Relaxed structures: Im-3m Na(111) on P63/mmc Ti2GaN(0001)

1 cell of Na(111) on 4 of Ti2GaN(0001), with [01-1] along [11-20]; the film is strained by +1.2% and +1.2% in the plane and −0.4% along its normal. The learned potential PET-MAD placed the film on the substrate, for up to three pairs of terminations. DFT then relaxed up to 6 Å on each side of the interface, with the rest of the substrate held and the rest of the film rigid, and the same atoms of each slab alone.

The interface (Ga8N8Na10Ti16), relaxed in r2SCAN+rVV10:
42
Lattice="5.9861 0 0 -2.993 5.1841 0 0 0 38.4" pbc="T T F"
Ga -0.003 1.727 7.553
Ga 2.99 1.727 7.553
Ga -1.499 4.319 7.553
Ga 1.494 4.319 7.553
Ti 1.493 0.864 9.71
Ti 4.486 0.864 9.71
Ti -0.003 3.456 9.71
Ti 2.99 3.456 9.71
N 2.988 0.002 10.864
N 5.981 0.002 10.864
N 1.492 2.594 10.864
N 4.485 2.594 10.864
Ti -0.005 1.729 12.019
Ti 2.988 1.729 12.019
Ti -1.502 4.321 12.019
Ti 1.491 4.321 12.019
Ga 1.497 0.864 14.154
Ga 4.49 0.864 14.154
Ga 0 3.456 14.154
Ga 2.993 3.456 14.154
Ti 0.007 1.726 16.314
Ti 2.999 1.725 16.315
Ti -1.49 4.315 16.315
Ti 1.502 4.314 16.314
N -1.494 2.593 17.472
N 1.497 2.59 17.47
N -2.989 5.18 17.467
N 0.004 5.182 17.468
Ti 1.496 0.858 18.585
Ti 4.494 0.867 18.572
Ti -0.004 3.461 18.597
Ti 2.986 3.456 18.588
Na 1.323 2.41 21.427
Na -1.767 4.22 21.42
Na 4.178 0.599 21.503
Na -0.795 2.457 24.227
Na 2.195 4.175 24.959
Na 2.188 0.72 26.276
Na -0.806 2.449 27.507
Na 2.186 4.181 28.826
Na 2.184 0.728 29.796
Na -0.803 2.462 30.939

The strained slab of Im-3m Na(111) alone (Na10), relaxed in r2SCAN+rVV10:
10
Lattice="5.9861 0 0 -2.993 5.1841 0 0 0 24" pbc="T T F"
Na -0.875 2.433 6.769
Na 2.121 4.146 8.022
Na 2.121 0.687 8.905
Na -0.864 2.444 10.253
Na 2.148 4.169 11.553
Na 2.178 0.725 12.567
Na -0.816 2.454 13.798
Na 2.176 4.185 15.118
Na 2.173 0.732 16.087
Na -0.813 2.466 17.231
